Relaxed point defects in Li3Al3SiTe4Se4 (P2)

Each is one defect in a periodic cell, named by the atoms that it adds and removes. Nearby atoms may have rearranged, and its site needn't be the most stable one. Unless it was free, the lattice is the bulk crystal's, which may come from another functional.

One Se vacancy (Al12Li12Se15Si4Te16, charge +2), relaxed in r2SCAN+rVV10:
59
Lattice="0.082 10.6853 6.2635 -0.082 10.6853 -6.2635 -11.9422 0 6.2712" pbc="T T T"
Se -1.507 9.549 -4.46
Al -3.016 10.846 -3.11
Se -4.553 9.548 -1.794
Te -1.479 6.766 -1.588
Te -1.483 12.382 -1.612
Se -4.514 14.668 -1.344
Li -9.01 8.428 -0.055
Si -2.97 2.843 -0.017
Al -0.015 5.325 0.002
Al -5.878 5.36 -0.042
Li -2.979 8.465 -0.031
Li -6.01 10.693 -0.022
Si -3.053 13.538 -0.023
Li -12.008 10.782 0.075
Al -0.597 16.488 0.308
Se -1.502 3.971 1.314
Se -7.479 14.66 1.293
Se -1.522 14.623 1.361
Te -4.52 17.47 1.541
Te -4.45 1.625 1.61
Te -4.463 6.805 1.557
Te -4.504 12.307 1.597
Se -7.502 9.531 1.75
Te -10.492 12.416 1.721
Se -1.438 9.6 1.756
Li -8.888 15.772 3.004
Li -3.041 4.983 3.053
Al -5.994 8.225 3.104
Al 0.026 8.29 3.122
Al -8.995 10.797 3.104
Al -2.974 10.849 3.118
Li -2.999 15.794 3.142
Al -5.977 18.911 3.134
Li -9.067 5.025 3.158
Al -11.947 8.258 3.168
Se -4.542 9.598 4.443
Se -10.419 9.525 4.525
Te -7.38 12.458 4.48
Te -7.452 6.72 4.634
Te -1.618 6.849 4.574
Te -1.421 12.294 4.632
Te -7.472 1.641 4.654
Te -7.43 17.379 4.698
Se -4.39 14.637 4.913
Se -10.461 3.962 4.963
Al -5.927 5.345 6.226
Li -11.933 10.703 6.222
Si -8.943 2.872 6.276
Li -8.924 8.32 6.302
Li -3.012 8.578 6.268
Li -5.915 10.705 6.286
Si -8.376 13.155 6.568
Se -7.31 14.738 7.661
Te -10.334 12.382 7.803
Te -10.486 17.429 7.761
Te -10.484 6.726 7.905
Se -7.423 9.539 8.055
Al -8.9 10.809 9.448
Se -10.437 9.569 10.778

One Se vacancy (Al12Li12Se15Si4Te16, charge -2), relaxed in r2SCAN+rVV10:
59
Lattice="0.082 10.6853 6.2635 -0.082 10.6853 -6.2635 -11.9422 0 6.2712" pbc="T T T"
Se -1.485 9.524 -4.445
Al -3.012 10.807 -3.126
Se -4.584 9.532 -1.796
Te -1.447 6.768 -1.558
Te -1.527 12.357 -1.643
Se -4.562 14.672 -1.363
Si -3.009 2.864 -0.015
Li -9.104 8.328 -0.021
Li -2.934 8.513 -0.048
Li -6.023 10.705 0.018
Si -3.022 13.601 -0.017
Al -5.969 5.347 0.062
Al -0.001 5.343 0.07
Li -11.995 10.78 0.06
Se -1.561 14.815 1.153
Se -1.547 3.985 1.349
Se -7.573 14.8 1.379
Te -4.443 6.866 1.517
Te -4.455 1.523 1.558
Te -4.513 12.369 1.602
Te -4.556 17.487 1.582
Se -7.514 9.489 1.726
Se -1.405 9.676 1.697
Te -10.458 12.408 1.776
Li -8.962 5.036 2.999
Al -11.874 8.141 3.084
Al -5.963 8.254 3.084
Al -0.052 8.285 3.136
Al -2.95 10.89 3.078
Li -2.905 15.787 3.086
Li -2.969 5.226 3.174
Al -8.879 10.824 3.195
Al -6.071 18.872 3.181
Li -9.569 15.311 3.844
Se -4.437 9.558 4.405
Se -10.452 9.517 4.479
Te -1.423 12.363 4.62
Te -7.505 1.645 4.714
Te -7.425 6.776 4.65
Te -1.529 6.943 4.721
Te -7.294 12.147 4.689
Te -7.496 17.31 4.702
Se -4.378 14.729 4.942
Se -10.427 4.024 5.008
Al -11.78 15.737 5.701
Si -8.775 13.862 6.072
Li -11.814 10.863 6.238
Si -8.929 2.922 6.345
Al -5.95 5.34 6.254
Li -8.99 8.332 6.333
Li -2.953 8.528 6.315
Li -5.924 10.518 6.288
Se -7.172 14.607 7.685
Te -10.52 17.303 7.716
Te -10.312 12.534 7.765
Te -10.472 6.664 8.027
Se -7.458 9.544 8.113
Al -8.985 10.96 9.354
Se -10.436 9.612 10.721

One Se vacancy (Al12Li12Se15Si4Te16, charge +1, atomic moments summing to 0.5 μB), relaxed in r2SCAN+rVV10:
59
Lattice="0.082 10.6853 6.2635 -0.082 10.6853 -6.2635 -11.9422 0 6.2712" pbc="T T T"
Se -1.501 9.541 -4.463
Al -3.033 10.832 -3.134
Se -4.577 9.536 -1.832
Te -1.453 6.775 -1.57
Te -1.503 12.352 -1.618
Se -4.529 14.647 -1.38
Li -2.949 8.528 -0.067
Si -2.979 2.849 -0.036
Al -0.005 5.315 0.033
Al -5.895 5.371 -0.007
Li -8.994 8.399 -0.049
Li -6.028 10.667 -0.019
Si -3.069 13.529 -0.044
Al -0.612 16.493 0.306
Se -1.522 3.965 1.322
Se -1.542 14.621 1.343
Se -7.488 14.672 1.251
Se -7.352 4.162 1.444
Te -4.442 6.888 1.511
Te -4.532 17.461 1.52
Te -4.45 1.581 1.555
Te -4.515 12.305 1.589
Te -10.494 12.394 1.688
Se -7.528 9.542 1.766
Se -1.406 9.604 1.754
Li -3.091 5.024 3.015
Li -9.052 4.993 3.121
Al -5.983 8.257 3.088
Al 0.027 8.264 3.132
Al -2.967 10.847 3.105
Li -8.881 15.575 3.126
Li -2.995 15.813 3.148
Al -6.019 18.904 3.095
Al -11.925 8.275 3.181
Al -8.953 10.87 3.163
Se -4.538 9.621 4.444
Te -7.496 12.662 4.439
Se -10.409 9.548 4.538
Te -7.494 1.591 4.647
Te -7.442 6.741 4.613
Te -1.65 6.848 4.578
Te -1.42 12.311 4.611
Te -7.424 17.367 4.673
Se -4.389 14.669 4.919
Se -10.462 3.98 4.963
Al -5.932 5.342 6.187
Li -6.041 10.808 6.165
Li -11.931 0.091 6.31
Si -8.945 2.857 6.253
Li -8.954 8.27 6.319
Li -3.034 8.595 6.272
Li -11.855 10.78 6.271
Si -7.989 12.843 6.897
Te -10.296 12.446 7.832
Te -10.5 17.419 7.771
Te -10.462 6.648 7.977
Se -7.463 9.532 8.032
Al -8.987 10.815 9.415
Se -10.441 9.516 10.804

One Se vacancy (Al12Li12Se15Si4Te16, charge -1, atomic moments summing to 0.5 μB), relaxed in r2SCAN+rVV10:
59
Lattice="0.082 10.6853 6.2635 -0.082 10.6853 -6.2635 -11.9422 0 6.2712" pbc="T T T"
Se -1.528 9.541 -4.472
Al -3.028 10.841 -3.122
Se -4.573 9.536 -1.794
Te -1.45 6.777 -1.556
Te -1.491 12.344 -1.611
Te -1.453 17.44 -1.524
Se -4.497 14.663 -1.328
Si -3.007 2.88 0.008
Li -9.025 8.389 -0.025
Li -3.004 8.434 -0.013
Li -6.012 10.733 -0.002
Si -2.976 13.58 0.021
Al -6.047 5.323 0.062
Se -1.518 4.015 1.327
Se -7.528 14.703 1.294
Se -1.517 14.748 1.286
Te -4.475 1.643 1.632
Te -4.516 6.799 1.57
Te -4.474 12.338 1.615
Te -10.507 12.376 1.635
Te -4.52 17.444 1.597
Se -1.452 9.538 1.781
Se -7.481 9.551 1.765
Li -8.927 5.135 3.095
Al -11.932 8.199 3.096
Al -5.967 8.275 3.133
Al -8.946 10.88 3.14
Al -2.945 10.853 3.131
Al -6.03 18.901 3.127
Li -2.945 5.163 3.161
Al 0.026 8.208 3.153
Li -2.937 15.775 3.162
Li -9.067 15.317 3.36
Se -10.455 9.535 4.46
Se -4.471 9.588 4.491
Te -7.477 1.641 4.637
Te -7.54 12.448 4.614
Te -1.43 12.362 4.642
Te -7.41 6.791 4.7
Te -7.482 17.35 4.662
Se -10.42 4.025 4.931
Se -4.415 14.713 4.977
Al -11.717 15.746 6.07
Si -8.935 2.888 6.247
Al -5.909 5.336 6.25
Li -6.009 10.831 6.228
Si -9.147 13.924 6.167
Li -11.938 0.039 6.263
Al -11.911 5.337 6.298
Li -8.973 8.368 6.32
Li -2.919 8.413 6.271
Li -11.908 10.713 6.274
Se -7.404 14.637 7.625
Te -10.448 12.405 7.833
Te -10.44 17.394 7.782
Te -10.405 6.647 7.97
Se -7.411 9.572 8.037
Al -8.95 10.906 9.335
Se -10.398 9.571 10.721

One Te vacancy (Al12Li12Se16Si4Te15, charge +2), loosely relaxed in r2SCAN+rVV10:
59
Lattice="0.082 10.6853 6.2635 -0.082 10.6853 -6.2635 -11.9422 0 6.2712" pbc="T T T"
Se -1.687 9.675 -4.404
Al -0.133 8.358 -3.079
Al -3.085 11.01 -2.987
Se -4.666 9.655 -1.748
Te -1.515 6.845 -1.497
Te -1.532 12.457 -1.546
Se -4.471 14.741 -1.246
Si -2.786 2.796 -0.117
Li -6.125 10.898 0.047
Li -9.048 8.347 0.09
Li -3.06 8.386 0.079
Si -3.019 13.622 0.122
Al -0.064 16.09 0.105
Al -5.427 4.406 0.754
Se -1.409 3.957 1.272
Se -7.523 14.631 1.276
Te -4.48 1.804 1.537
Te -10.443 12.284 1.521
Se -1.541 14.743 1.452
Te -4.415 6.594 1.688
Te -10.615 6.833 1.693
Te -4.47 12.321 1.692
Te -4.603 17.397 1.688
Se -7.417 9.481 1.755
Se -1.422 9.502 1.768
Li -9.574 15.046 2.738
Al -5.761 19.345 2.751
Li -8.949 5.014 3.098
Al -5.947 8.14 3.145
Al -8.925 10.826 3.089
Al -2.927 10.774 3.13
Li -2.919 15.878 3.245
Li -2.75 5 3.254
Te -7.398 1.768 4.495
Se -4.477 9.515 4.477
Se -10.502 9.659 4.468
Te -7.472 12.471 4.543
Te -1.283 12.152 4.618
Te -7.488 6.744 4.669
Te -1.409 6.84 4.757
Se -10.446 4.006 4.879
Se -4.313 14.558 4.94
Se -10.59 14.736 4.977
Li -5.957 10.842 6.092
Si -8.919 2.883 6.155
Al -11.894 5.372 6.239
Al -5.999 5.353 6.245
Li -9.049 8.381 6.176
Si -8.999 13.623 6.171
Li -2.971 8.433 6.316
Li -11.94 10.776 6.298
Li -11.886 21.198 6.284
Se -7.674 15.281 7.09
Te -10.382 6.708 7.877
Se -7.455 9.633 7.896
Te -10.401 12.425 7.881
Al -11.853 8.203 9.403
Al -8.892 10.922 9.372
Se -10.242 9.465 10.714

One Te vacancy (Al12Li12Se16Si4Te15, charge -2), relaxed in r2SCAN+rVV10:
59
Lattice="0.082 10.6853 6.2635 -0.082 10.6853 -6.2635 -11.9422 0 6.2712" pbc="T T T"
Se -1.442 9.69 -4.458
Al -0.07 8.259 -3.057
Al -3.039 10.852 -3.112
Se -4.564 9.566 -1.778
Te -1.608 6.77 -1.572
Te -1.511 12.323 -1.574
Se -4.461 14.677 -1.27
Al -0.007 5.359 -0.067
Si -2.958 2.824 0.019
Li -3.059 8.417 0.046
Li -6.098 10.802 -0.031
Al -6.094 15.93 0.033
Li -8.986 8.522 0.072
Si -2.977 13.557 0.053
Li -11.283 11.245 0.567
Se -1.411 3.929 1.32
Se -7.628 14.586 1.259
Se -1.472 14.691 1.357
Te -4.492 1.655 1.636
Te -4.478 6.649 1.599
Te -10.552 6.814 1.585
Te -4.537 17.428 1.554
Te -4.459 12.33 1.664
Se -1.468 9.533 1.814
Se -7.387 9.563 1.795
Al -9.491 10.783 2.715
Li -8.953 5.09 3.056
Al -5.935 8.233 3.102
Li -8.902 15.752 3.102
Li -2.998 15.755 3.121
Al -5.964 18.934 3.111
Li -2.876 5.011 3.159
Al -2.929 10.841 3.193
Te -7.725 12.25 4.41
Se -4.451 9.54 4.509
Te -7.505 1.739 4.578
Te -7.382 6.714 4.641
Se -10.496 9.407 4.608
Te -1.428 6.801 4.724
Te -7.407 17.465 4.699
Se -10.47 4.177 4.821
Te -1.359 12.218 4.769
Se -4.393 14.592 4.934
Se -10.484 14.736 4.891
Li -6.041 10.85 6.124
Si -8.981 13.51 6.132
Al -5.91 15.97 6.228
Si -9.264 2.7 6.285
Li -8.918 8.31 6.26
Li -2.871 8.512 6.333
Li -11.924 10.645 6.278
Al -11.934 16.053 6.283
Se -7.468 14.626 7.467
Te -10.421 12.325 7.837
Te -10.483 6.746 7.892
Se -7.371 9.536 7.992
Al -8.843 10.872 9.357
Al -11.866 8.284 9.463
Se -10.377 9.654 10.768

One Te vacancy (Al12Li12Se16Si4Te15, charge +1, atomic moments summing to 0.3 μB), loosely relaxed in r2SCAN+rVV10:
59
Lattice="0.082 10.6853 6.2635 -0.082 10.6853 -6.2635 -11.9422 0 6.2712" pbc="T T T"
Se -1.661 9.626 -4.38
Al -0.099 8.337 -3.069
Al -3.206 10.87 -2.998
Se -4.685 9.566 -1.64
Te -1.597 12.373 -1.611
Te -1.496 6.812 -1.506
Se -4.475 14.726 -1.275
Si -2.844 2.807 -0.08
Li -9.024 8.339 0.06
Li -3.015 8.394 0.059
Li -6.105 10.881 0.056
Si -3.014 13.591 0.072
Al -0.068 16.079 0.081
Al -5.416 4.42 0.784
Se -1.436 3.955 1.304
Se -7.514 14.628 1.254
Se -1.53 14.702 1.409
Te -10.45 12.291 1.535
Te -4.555 1.848 1.573
Te -4.443 6.661 1.655
Te -10.601 6.812 1.677
Te -4.467 12.338 1.691
Se -7.444 9.502 1.766
Se -1.411 9.527 1.78
Te -4.649 17.335 1.753
Al -5.399 19.695 2.438
Li -9.495 15.091 2.763
Li -8.937 4.975 3.088
Al -5.96 8.169 3.147
Al -8.938 10.837 3.113
Al -2.945 10.776 3.137
Li -2.801 5.075 3.232
Li -2.898 15.854 3.204
Te -7.413 1.737 4.507
Se -4.49 9.524 4.492
Se -10.479 9.636 4.5
Te -7.467 12.478 4.547
Te -7.474 6.727 4.657
Te -1.331 12.148 4.666
Te -1.424 6.867 4.774
Se -10.455 3.997 4.893
Se -4.311 14.605 4.947
Se -10.61 14.709 4.951
Li -5.976 10.844 6.144
Si -8.921 2.873 6.16
Li -9.001 8.367 6.203
Si -9.003 13.633 6.166
Al -11.905 5.349 6.264
Al -5.959 5.366 6.251
Li -11.941 10.812 6.286
Li -11.902 21.193 6.307
Li -3.049 8.392 6.408
Se -7.682 15.302 7.068
Te -10.395 6.708 7.887
Se -7.462 9.618 7.878
Te -10.389 12.442 7.896
Al -8.869 10.886 9.337
Al -11.857 8.213 9.418
Se -10.255 9.484 10.719

One Te vacancy (Al12Li12Se16Si4Te15, charge -1, atomic moments summing to 0.4 μB), relaxed in r2SCAN+rVV10:
59
Lattice="0.082 10.6853 6.2635 -0.082 10.6853 -6.2635 -11.9422 0 6.2712" pbc="T T T"
Se -1.401 9.683 -4.5
Al -3.01 10.845 -3.139
Se -4.52 9.53 -1.815
Te -1.511 6.776 -1.56
Te -1.524 12.316 -1.573
Se -4.491 14.671 -1.291
Li -6.037 10.766 -0.076
Si -2.978 2.851 0.029
Li -9.015 8.383 -0.011
Li -3.019 8.417 0.029
Si -3.005 13.554 0.037
Al -6.091 15.95 0.016
Al -0.013 16.029 0.011
Si -9.208 13.276 0.179
Li -11.475 11.255 0.391
Se -7.585 14.604 1.318
Se -1.461 3.952 1.365
Se -1.502 14.677 1.35
Te -4.524 17.444 1.517
Te -4.491 1.636 1.628
Te -10.522 6.723 1.609
Te -4.532 6.726 1.585
Te -4.481 12.319 1.647
Se -7.485 9.571 1.72
Se -1.467 9.546 1.827
Al -9.233 10.912 2.843
Al -6.032 8.238 3.101
Li -8.948 15.786 3.093
Li -2.976 15.81 3.127
Al -5.951 18.928 3.086
Li -9.005 4.921 3.152
Li -2.941 5.082 3.161
Al -11.971 8.249 3.158
Al -2.973 10.83 3.177
Se -10.464 9.533 4.478
Se -4.523 9.537 4.477
Te -7.61 12.34 4.455
Te -7.48 1.733 4.611
Te -7.457 6.696 4.641
Te -1.424 6.805 4.724
Te -1.42 12.241 4.742
Te -7.398 17.443 4.654
Se -4.385 14.639 4.938
Se -10.483 14.718 4.891
Se -10.464 3.974 5.009
Li -8.92 8.39 6.233
Li -6.016 10.811 6.174
Si -8.981 13.538 6.163
Al -5.918 15.989 6.227
Al -11.932 5.323 6.272
Li -2.883 8.537 6.293
Li -11.934 10.65 6.268
Se -7.463 14.64 7.485
Te -10.413 12.315 7.84
Te -10.464 6.802 7.869
Se -7.383 9.55 8.007
Al -8.842 10.875 9.389
Al -11.873 8.292 9.471
Se -10.379 9.656 10.797

One Li vacancy (Al12Li11Se16Si4Te16, charge -1), relaxed in r2SCAN+rVV10:
59
Lattice="0.082 10.6853 6.2635 -0.082 10.6853 -6.2635 -11.9422 0 6.2712" pbc="T T T"
Se -1.504 9.639 -4.46
Al -0.07 8.278 -3.14
Al -3.05 10.83 -3.121
Se -4.565 9.544 -1.765
Te -1.494 6.764 -1.571
Te -1.53 12.341 -1.608
Se -4.489 14.691 -1.297
Si -2.987 2.827 0.003
Li -3.008 8.416 0.008
Li -9.102 8.508 -0.011
Li -6.02 10.743 0.009
Li 0.001 10.716 -0.003
Si -2.994 13.56 0.021
Al -6.017 16.009 0.022
Al 0 16.03 -0.003
Se -1.511 3.996 1.321
Se -7.533 14.654 1.325
Se -1.494 14.683 1.338
Te -10.54 12.165 1.45
Te -4.517 6.743 1.577
Te -10.539 6.774 1.587
Te -4.465 12.342 1.649
Te -4.501 17.463 1.566
Te -4.503 1.667 1.655
Se -7.465 9.55 1.791
Se -1.471 9.548 1.781
Li -8.99 5.091 3.13
Li -2.948 5.085 3.137
Al -5.969 8.239 3.134
Al -9.014 10.867 3.092
Li -8.977 15.776 3.126
Li -2.962 15.776 3.141
Al -5.969 18.92 3.133
Al -2.923 10.869 3.174
Se -10.469 9.549 4.486
Se -4.472 9.55 4.476
Te -7.435 1.665 4.613
Te -7.476 12.339 4.618
Te -7.421 6.746 4.69
Te -1.4 6.775 4.676
Te -7.439 17.465 4.7
Te -1.395 12.169 4.814
Se -10.43 3.994 4.939
Se -10.445 14.684 4.929
Se -4.404 14.658 4.944
Si -8.944 13.561 6.244
Al -5.924 16.01 6.246
Si -8.953 2.831 6.262
Al -11.938 5.318 6.269
Li -8.932 8.419 6.259
Li -2.838 8.506 6.277
Li -5.916 10.743 6.258
Se -7.451 14.691 7.566
Te -10.443 6.765 7.838
Te -10.405 12.338 7.87
Se -7.373 9.545 8.031
Al -11.868 8.278 9.404
Al -8.889 10.828 9.385
Se -10.436 9.639 10.726

One Al vacancy (Al11Li12Se16Si4Te16, charge -3), loosely relaxed in r2SCAN+rVV10:
59
Lattice="0.082 10.6853 6.2635 -0.082 10.6853 -6.2635 -11.9422 0 6.2712" pbc="T T T"
Se -1.614 9.529 -4.479
Al -3.061 10.847 -3.131
Al -0.09 8.306 -3.001
Se -4.563 9.537 -1.787
Te -1.579 6.667 -1.59
Te -1.53 12.34 -1.605
Se -4.493 14.713 -1.328
Si -3.009 2.844 0
Al -6.021 5.31 0.031
Li -3.011 8.37 0
Li -6.061 10.694 -0.003
Si -3.01 13.576 0
Li -11.952 10.789 0.11
Li -8.885 8.562 0.185
Se -7.531 14.696 1.241
Se -1.467 3.921 1.307
Se -1.525 14.713 1.326
Te -4.512 1.638 1.615
Te -4.441 6.667 1.591
Te -10.584 6.869 1.612
Te -10.294 12.221 1.621
Te -4.493 12.339 1.602
Te -4.546 17.43 1.572
Se -1.456 9.538 1.784
Se -7.325 9.653 1.806
Al -5.928 8.308 2.998
Li -2.894 5.024 3.131
Li -8.982 5.261 3.135
Al -2.957 10.849 3.129
Li -8.979 15.621 3.136
Li -3.042 15.712 3.13
Al -6.006 18.913 3.135
Se -4.406 9.532 4.477
Se -10.635 9.652 4.46
Te -7.45 1.669 4.594
Te -7.663 12.225 4.638
Te -1.425 12.325 4.648
Te -1.396 6.747 4.686
Te -7.378 6.872 4.654
Te -7.442 17.431 4.711
Se -10.408 4.079 4.878
Se -4.467 14.608 4.955
Se -10.427 14.695 5.033
Li -9.077 8.565 6.083
Al -11.938 5.31 6.239
Al -5.983 5.365 6.216
Li -6.011 10.794 6.157
Si -9.018 2.823 6.25
Li -2.929 8.405 6.263
Li -11.9 10.693 6.27
Si -8.857 13.5 6.28
Al -11.9 16.05 6.313
Se -7.477 14.768 7.65
Te -10.436 6.747 7.823
Te -10.434 12.359 7.938
Se -7.408 9.528 8.039
Al -11.873 8.229 9.397
Al -8.898 10.851 9.394
Se -10.387 9.531 10.755

One Al vacancy (Al11Li12Se16Si4Te16, charge -2, atomic moments summing to 0.6 μB), relaxed in r2SCAN+rVV10:
59
Lattice="0.082 10.6853 6.2635 -0.082 10.6853 -6.2635 -11.9422 0 6.2712" pbc="T T T"
Se -1.519 9.539 -4.42
Al -3.045 10.825 -3.122
Se -4.552 9.508 -1.797
Te -1.539 6.641 -1.572
Te -1.525 12.321 -1.594
Se -4.464 14.71 -1.358
Si -3.01 2.788 -0.002
Al -0.014 5.287 0.035
Li -3.009 8.328 -0.001
Li -6.022 10.661 -0.024
Si -3.01 13.569 -0.004
Li -8.865 8.421 0.132
Al -0.032 16.116 0.112
Li -11.836 10.792 0.237
Se -1.486 3.864 1.337
Se -7.429 14.802 1.253
Se -1.557 14.707 1.353
Te -4.5 17.511 1.515
Te -4.525 1.542 1.567
Te -4.479 6.641 1.571
Te -4.493 12.321 1.589
Te -10.549 6.821 1.677
Se -7.395 9.644 1.72
Se -1.466 9.509 1.793
Te -10.205 12.433 1.894
Al -6.005 8.298 2.932
Li -8.98 5.073 3.135
Li -2.865 5.068 3.143
Al -2.973 10.826 3.117
Li -8.978 15.607 3.136
Li -3.07 15.753 3.118
Al -6 18.936 3.088
Al -11.957 8.296 3.337
Se -4.499 9.54 4.416
Te -7.758 12.435 4.374
Se -10.567 9.642 4.548
Te -7.448 1.688 4.646
Te -7.416 6.825 4.593
Te -7.419 17.403 4.639
Te -1.437 6.829 4.747
Te -1.413 12.235 4.687
Se -4.451 14.552 4.923
Se -10.415 3.99 4.993
Se -10.532 14.803 5.015
Li -6.129 10.788 6.027
Al -5.907 5.432 6.148
Li -9.101 8.42 6.141
Si -8.976 13.587 6.19
Al -5.922 15.973 6.227
Si -8.902 2.9 6.342
Li -2.928 8.578 6.262
Li -11.938 10.664 6.291
Se -7.463 14.677 7.541
Te -10.462 6.713 7.897
Te -10.429 12.375 7.887
Se -7.431 9.571 8.019
Al -11.879 8.252 9.444
Al -8.898 10.892 9.398
Se -10.366 9.572 10.775

One Si vacancy (Al12Li12Se16Si3Te16, charge -4), relaxed in r2SCAN+rVV10:
59
Lattice="0.082 10.6853 6.2635 -0.082 10.6853 -6.2635 -11.9422 0 6.2712" pbc="T T T"
Se -1.54 9.619 -4.489
Al -0.1 8.27 -3.094
Al -3.049 10.903 -3.13
Se -4.554 9.617 -1.769
Te -1.437 12.393 -1.682
Te -1.64 6.91 -1.531
Se -4.381 14.767 -1.244
Al -0.052 5.266 -0.218
Li -6.242 10.909 -0.085
Si -3.073 2.858 0.002
Li -9.016 8.491 0.006
Si -2.934 13.546 0.001
Li -3.081 8.534 0.05
Li -11.798 10.9 0.098
Al -5.958 15.951 0.22
Se -1.627 4.08 1.247
Se -1.452 14.65 1.385
Te -4.571 6.786 1.548
Se -7.195 14.606 1.489
Te -4.368 17.596 1.531
Te -10.533 6.808 1.637
Te -4.427 12.235 1.563
Te -4.576 1.714 1.685
Se -1.415 9.512 1.808
Te -10.516 12.45 1.794
Se -7.53 9.599 1.852
Li -8.884 15.574 2.9
Li -2.962 5.15 3.133
Al -6.083 8.21 3.141
Al -2.962 10.779 3.134
Li -2.966 15.843 3.134
Al -5.91 18.953 3.095
Al -9.185 10.889 3.156
Li -9.062 4.884 3.374
Te -7.437 1.771 4.472
Se -4.511 9.511 4.457
Se -10.454 9.38 4.59
Te -7.419 17.492 4.636
Te -7.349 6.611 4.716
Te -1.354 6.79 4.716
Te -7.511 12.245 4.707
Te -1.496 12.234 4.702
Se -10.755 3.922 4.786
Se -4.474 14.646 4.882
Se -10.398 14.763 4.962
Li -2.845 8.537 6.215
Li -11.912 10.687 6.211
Al -5.965 16.023 6.199
Li -8.936 8.148 6.268
Li -5.956 10.688 6.326
Si -8.936 13.574 6.266
Al -11.904 16.026 6.336
Se -7.472 14.761 7.57
Te -10.521 6.61 7.822
Te -10.361 12.249 7.828
Se -7.416 9.38 7.946
Al -11.784 8.213 9.394
Al -8.685 10.89 9.376
Se -10.336 9.6 10.685

One Si vacancy (Al12Li12Se16Si3Te16, charge -3, atomic moments summing to 0.6 μB), relaxed in r2SCAN+rVV10:
59
Lattice="0.082 10.6853 6.2635 -0.082 10.6853 -6.2635 -11.9422 0 6.2712" pbc="T T T"
Se -1.518 9.62 -4.486
Al -0.079 8.259 -3.1
Al -3.049 10.888 -3.129
Se -4.575 9.616 -1.773
Te -1.453 12.368 -1.663
Te -1.589 6.852 -1.541
Se -4.381 14.745 -1.275
Al -0.028 5.232 -0.155
Li -6.23 10.911 -0.063
Si -3.077 2.863 0.003
Li -9.017 8.428 0.005
Li -3.058 8.517 0.031
Si -2.932 13.549 0.002
Li -11.808 10.904 0.071
Al -5.984 15.918 0.159
Se -1.627 4.058 1.281
Se -7.253 14.524 1.412
Se -1.456 14.661 1.371
Te -4.58 6.806 1.545
Te -4.422 17.538 1.544
Te -4.417 12.247 1.567
Te -4.559 1.686 1.668
Te -10.509 6.765 1.67
Se -1.41 9.511 1.809
Se -7.543 9.606 1.826
Te -10.516 12.509 1.762
Li -8.908 15.529 2.897
Li -2.964 5.183 3.133
Al -6.086 8.223 3.138
Al -2.963 10.776 3.133
Al -9.137 10.936 3.139
Li -2.964 15.825 3.134
Al -5.933 18.945 3.101
Li -9.04 4.836 3.382
Te -7.423 1.822 4.491
Se -10.462 9.459 4.545
Se -4.516 9.511 4.458
Te -7.442 17.45 4.605
Te -7.38 6.633 4.718
Te -1.346 6.805 4.719
Te -1.513 12.244 4.701
Te -7.475 12.295 4.681
Se -10.698 3.836 4.87
Se -4.471 14.66 4.895
Se -10.402 14.757 4.977
Li -2.868 8.516 6.234
Li -11.915 10.696 6.239
Al -5.966 16.04 6.2
Li -8.937 8.24 6.264
Li -5.954 10.696 6.3
Si -8.935 13.565 6.267
Al -11.903 16.04 6.336
Se -7.471 14.76 7.557
Te -10.489 6.633 7.817
Te -10.394 12.296 7.855
Se -7.41 9.452 7.985
Al -11.781 8.222 9.398
Al -8.728 10.935 9.392
Se -10.324 9.607 10.708

One interstitial Se atom (Al12Li12Se17Si4Te16, charge -2), relaxed in r2SCAN+rVV10:
61
Lattice="0.082 10.6853 6.2635 -0.082 10.6853 -6.2635 -11.9422 0 6.2712" pbc="T T T"
Se -1.465 9.564 -4.554
Al -3.05 10.784 -3.222
Al -0.062 8.22 -3.149
Se -4.571 9.465 -2.053
Te -1.539 6.7 -1.648
Te -1.645 12.224 -1.505
Se -4.457 14.693 -1.401
Si -2.94 2.836 -0.029
Li -8.895 8.389 -0.024
Al -5.978 5.316 0.094
Li -0.049 10.704 0.078
Si -3.052 13.64 0.059
Li -3.001 8.223 0.171
Li -6.321 11.448 0.801
Se -4.479 9.903 1.151
Se -7.549 14.746 1.152
Se -1.39 14.735 1.243
Se -1.417 3.955 1.272
Te -4.505 17.361 1.472
Te -4.446 1.695 1.618
Te -10.471 6.797 1.57
Te -10.535 12.417 1.594
Te -4.464 6.424 1.8
Se -7.73 9.576 1.866
Se -1.268 9.553 1.903
Te -4.413 13.152 2.072
Al -5.674 8.556 2.841
Al -3.171 10.819 2.961
Li -3.041 15.575 3.004
Al -5.967 18.864 2.959
Li -8.882 15.707 3.13
Li -2.737 4.912 3.204
Li -8.886 5.212 3.171
Al -9.137 10.867 3.203
Te -7.304 6.943 4.529
Se -10.619 9.569 4.555
Se -4.433 9.606 4.643
Te -1.472 12.243 4.596
Te -7.395 1.615 4.654
Te -1.326 6.778 4.662
Te -7.503 12.316 4.657
Te -7.332 17.401 4.675
Se -10.437 4.012 4.834
Se -10.396 14.673 4.913
Se -4.386 14.721 5.033
Al -5.939 5.401 6.065
Li -11.884 0.064 6.207
Si -8.961 2.881 6.165
Al -11.923 5.336 6.205
Li -8.956 8.333 6.159
Al -11.853 16.057 6.229
Li -2.886 8.4 6.256
Li -5.926 10.745 6.305
Si -8.949 13.555 6.288
Se -7.47 14.67 7.611
Te -10.383 6.692 7.823
Se -7.458 9.489 7.946
Te -10.413 12.309 7.904
Al -11.746 8.243 9.428
Al -8.833 10.819 9.381
Se -10.249 9.521 10.807
